Relaxed surfaces of Sc2NiGe6 (Cmce)

Miller indices refer to the conventional cell with roughly a = 7.9 Å, b = 7.9 Å, c = 21.0 Å. A slab's termination, or an adsorbate's site, needn't be the most stable one. Unless it was free, the lattice is the bulk crystal's, which may come from another functional.

A (001) slab (24 Ge, 4 Ni and 8 Sc atoms), relaxed in r2SCAN+rVV10:
36
Lattice="5.4886 0 0 -0.0269 5.4885 0 0 0 33.0322" pbc="T T F"
Ge 4.865 4.889 7.192
Ge 1.98 1.99 7.355
Ge 5.013 1.845 7.847
Ge 1.82 5.022 7.847
Ni 3.439 3.456 8.429
Sc 3.448 0.68 9.902
Sc 0.663 3.451 9.902
Ge 0.685 0.688 10.066
Ge 3.446 3.463 10.749
Ge 1.937 1.946 11.973
Ge 4.852 4.876 12.266
Sc 4.745 2.101 13.04
Sc 2.078 4.755 13.04
Ni 2.033 2.043 14.242
Ge 0.561 0.564 15.272
Ge 3.527 0.566 15.266
Ge 0.549 3.529 15.266
Ge 3.514 3.531 15.267
Ge 0.783 0.787 17.765
Ge 3.307 0.785 17.766
Ge 0.769 3.311 17.766
Ge 3.292 3.308 17.761
Ni 4.763 4.787 18.79
Sc 4.835 2.011 19.992
Sc 1.987 4.845 19.992
Ge 2.121 2.132 20.766
Ge 4.668 4.69 21.06
Ge 0.715 0.719 22.283
Ge 3.415 3.432 22.966
Sc 3.421 0.707 23.13
Sc 0.69 3.424 23.13
Ni 0.708 0.712 24.603
Ge 4.578 2.278 25.185
Ge 2.255 4.589 25.185
Ge 4.711 4.734 25.677
Ge 2.134 2.145 25.84

A (112) slab (72 Ge, 12 Ni and 24 Sc atoms), relaxed in r2SCAN+rVV10 with the first 36 atoms held:
108
Lattice="5.4886 0 0 0.0538 23.3501 0 0 0 28.6498" pbc="T T F"
Sc 3.365 2.146 12.294
Ge 4.788 5.066 12.318
Ge 1.941 22.932 12.343
Ge 4.902 22.916 12.341
Ge 0.593 2.803 12.585
Sc 2.016 5.724 12.609
Ge 0.533 8.303 12.563
Ge 3.494 8.288 12.561
Ge 0.697 15.827 13.392
Ge 0.745 10.599 13.546
Ge 3.274 10.596 13.54
Sc 4.774 13.19 13.477
Ge 2.144 19.429 13.593
Ge 4.672 19.419 13.581
Sc 3.416 16.75 13.827
Ge 2.057 13.799 13.861
Ni 3.422 23.124 14.132
Ni 0.664 17.827 14.42
Ge 1.953 3.546 14.53
Sc 0.631 0.867 14.695
Ge 0.516 7.12 14.798
Ge 3.476 7.112 14.798
Ge 1.932 21.527 14.95
Ge 4.891 21.52 14.95
Sc 4.723 4.422 15.053
Ge 3.401 1.743 15.218
Ni 4.744 10.812 15.328
Ni 1.986 5.515 15.616
Sc 1.992 11.889 15.92
Ge 3.35 14.84 15.887
Ge 0.736 9.22 16.167
Ge 3.264 9.21 16.155
Ge 2.134 18.043 16.208
Ge 4.663 18.04 16.202
Sc 0.634 15.449 16.271
Ge 4.711 12.812 16.356
Ge 1.903 2.736 7.429
Ge 4.999 2.864 7.432
Ge 4.759 7.533 7.386
Sc 3.428 5.029 7.62
Ge 0.696 5.431 7.55
Ge 3.443 10.802 7.614
Ge 0.601 10.865 7.661
Sc 1.987 8.288 7.909
Ge 0.687 13.272 8.523
Ge 0.423 18.201 8.521
Ge 3.356 13.191 8.555
Ge 2.097 21.945 8.704
Sc 4.77 15.684 8.82
Ge 4.651 21.913 8.884
Ge 2.087 16.501 9.032
Sc 3.369 19.27 9.116
Ni 3.409 2.399 9.179
Ni 0.68 20.253 9.52
Ge 1.882 6.068 9.745
Ge 0.521 9.704 9.933
Ge 3.502 9.679 9.91
Ge 1.928 0.769 9.966
Ge 4.873 0.799 10.001
Sc 0.672 3.497 9.982
Sc 4.739 6.983 10.213
Ge 3.44 4.312 10.392
Ni 4.751 13.359 10.527
Ni 2.004 8.075 10.776
Sc 1.996 14.413 10.973
Ge 3.387 17.375 11.103
Ge 0.756 11.795 11.283
Ge 3.266 11.775 11.258
Ge 2.152 20.644 11.303
Ge 4.694 20.622 11.328
Sc 0.671 18.011 11.456
Ge 4.702 15.337 11.567
Ge 4.796 2.456 17.109
Sc 3.404 22.883 17.123
Ge 1.953 20.317 17.233
Ge 4.881 20.299 17.234
Ge 0.585 0.208 17.418
Sc 1.998 3.14 17.501
Ge 0.51 5.747 17.475
Ge 3.458 5.713 17.475
Ge 0.691 13.315 18.197
Sc 4.757 10.666 18.313
Ge 3.257 8.034 18.439
Ge 0.716 8.073 18.418
Ge 2.071 16.793 18.433
Ge 4.608 16.762 18.447
Sc 3.353 14.161 18.58
Ge 2.08 11.326 18.651
Ni 3.395 20.545 19.078
Ni 0.557 15.229 19.402
Sc 0.736 21.576 19.434
Ge 4.959 18.925 19.644
Ge 1.833 0.758 19.657
Sc 4.616 1.826 19.74
Ge 0.443 4.583 19.774
Ge 3.439 4.637 19.805
Ni 1.964 2.941 19.971
Ge 2.05 18.78 19.975
Ge 3.71 22.602 20.051
Ni 4.711 8.45 20.219
Sc 2.033 9.396 20.637
Ge 3.379 12.235 20.829
Ge 0.774 6.808 20.856
Sc 0.718 12.888 20.915
Ge 2.082 16.006 21.032
Ge 3.306 6.769 21.136
Ge 4.319 14.814 21.167
Ge 5.018 10.471 21.262

A (111) slab (48 Ge, 8 Ni and 16 Sc atoms), relaxed in r2SCAN+rVV10:
72
Lattice="5.4886 0 0 0.0269 21.3274 0 0 0 25.0016" pbc="T T F"
Ge 0.858 6.858 7.389
Ge 2.025 1.788 7.648
Sc 3.59 6.554 7.701
Ge 4.59 1.661 7.82
Ge 4.791 4.154 8.117
Ge 1.899 4.375 8.107
Ge 3.189 19.937 8.253
Ge 0.602 12.088 8.493
Ge 4.904 18.274 8.554
Sc 0.612 20.786 8.586
Ge 3.586 12.104 8.834
Ni 4.796 16.079 8.794
Ge 2.043 8.512 8.945
Sc 2.119 17.28 8.87
Ge 0.786 14.478 9.347
Ge 3.274 14.521 9.36
Sc 4.787 9.582 9.577
Ni 2.005 10.657 9.736
Ni 3.393 4.856 9.925
Ge 2.116 1.207 10.189
Sc 0.641 5.998 10.207
Ge 4.629 1.191 10.334
Ge 3.345 7.036 10.467
Ge 0.577 18.95 10.782
Ge 1.881 3.525 11.027
Ge 4.867 3.528 11.074
Sc 3.388 20.012 11.094
Sc 4.808 16.38 11.304
Ge 0.541 11.374 11.413
Ge 3.486 11.315 11.488
Ni 0.676 21.125 11.468
Ge 2.089 17.149 11.619
Ge 0.752 13.832 11.823
Ge 3.282 13.813 11.81
Ge 4.838 8.2 12.027
Sc 2.032 8.909 12.15
Sc 3.349 5.357 12.851
Ge 0.543 6.065 12.975
Ge 4.629 0.433 13.179
Ge 2.099 0.452 13.192
Ge 3.319 18.444 13.382
Ge 1.895 2.951 13.514
Ni 4.731 14.467 13.534
Ge 4.84 2.891 13.589
Sc 0.6 19.213 13.698
Ge 0.514 10.737 13.927
Sc 2.02 15.581 13.908
Ge 3.5 10.741 13.974
Ge 4.831 16.642 14.22
Ge 2.036 7.23 14.535
Ge 0.752 13.074 14.668
Sc 4.74 8.267 14.795
Ge 3.265 13.058 14.812
Ni 1.988 9.409 15.076
Ni 3.376 3.609 15.265
Sc 0.594 4.683 15.424
Ge 2.133 21.072 15.642
Ge 4.622 21.115 15.655
Ge 3.338 5.754 16.056
Sc 3.289 18.313 16.131
Ge 1.795 2.161 16.168
Ni 0.611 19.514 16.208
Sc 4.795 14.807 16.416
Ge 0.504 17.318 16.448
Ge 4.779 2.178 16.508
Ge 2.219 15.656 16.748
Ge 3.481 9.89 16.894
Ge 0.59 10.111 16.885
Ge 0.791 12.604 17.181
Sc 1.791 7.712 17.301
Ge 3.356 12.477 17.354
Ge 4.523 7.407 17.613

A (110) slab (48 Ge, 8 Ni and 16 Sc atoms), relaxed in r2SCAN+rVV10:
72
Lattice="5.4886 0 0 0 20.6091 0 0 0 24.7207" pbc="T T F"
Ge 1.775 10.799 7.415
Ge 2.022 6.233 7.466
Ge 4.727 3.555 7.702
Ge 2.1 3.702 7.724
Ge 2.062 19.788 7.663
Ge 4.981 6.07 7.759
Sc 4.729 11.995 7.797
Ni 2.011 12.979 7.898
Sc 4.806 19.166 7.861
Ge 3.525 9.604 8.597
Ge 3.316 16.977 8.64
Ge 0.702 16.93 8.708
Ge 3.435 0.911 8.836
Sc 0.744 8.544 8.803
Ge 3.494 14.409 8.833
Ni 3.473 7.37 8.938
Ge 0.525 14.408 8.877
Sc 0.749 1.627 9.113
Sc 1.971 11.987 10.217
Ge 2.183 3.897 10.277
Ge 4.719 3.894 10.259
Ge 4.727 11.086 10.34
Ge 1.957 6.365 10.383
Ni 4.741 17.861 10.399
Sc 2.006 19 10.43
Ge 4.936 6.392 10.487
Ge 4.66 20.086 10.509
Ge 0.496 14.291 11.428
Ge 3.469 14.253 11.386
Sc 3.429 8.647 11.549
Ge 0.658 9.323 11.496
Sc 3.468 1.724 11.748
Ge 3.249 16.708 11.678
Ge 0.734 16.757 11.736
Ge 0.808 0.671 11.805
Ni 0.703 2.922 11.826
Ge 1.869 10.975 12.916
Ni 1.974 13.226 12.894
Ge 4.916 6.403 13.043
Ge 1.943 6.452 12.985
Sc 4.697 12.028 12.973
Sc 4.737 18.951 13.172
Ge 2.019 19.627 13.224
Ge 4.696 3.949 13.335
Ge 2.181 3.987 13.293
Ge 3.506 9.782 14.212
Ge 3.229 16.697 14.234
Ni 3.424 7.557 14.322
Sc 0.671 8.695 14.291
Ge 0.72 16.67 14.338
Ge 3.439 0.781 14.381
Ge 0.494 14.202 14.444
Sc 0.706 1.682 14.503
Ge 3.447 14.199 14.462
Sc 1.928 11.931 15.608
Ge 2.152 4.104 15.843
Ni 4.692 17.675 15.782
Ge 4.671 4.105 15.888
Ge 4.731 11.216 15.884
Sc 1.933 18.848 15.918
Ge 1.975 6.625 16.013
Ge 4.85 6.673 16.081
Ge 4.641 19.908 16.124
Ni 0.666 2.674 16.823
Sc 3.436 1.691 16.923
Sc 3.359 8.861 16.86
Ge 3.438 13.86 17.018
Ge 0.577 14.007 16.997
Ge 3.184 16.374 16.962
Ge 0.615 9.484 17.057
Ge 0.902 0.495 17.306
Ge 0.655 16.538 17.255
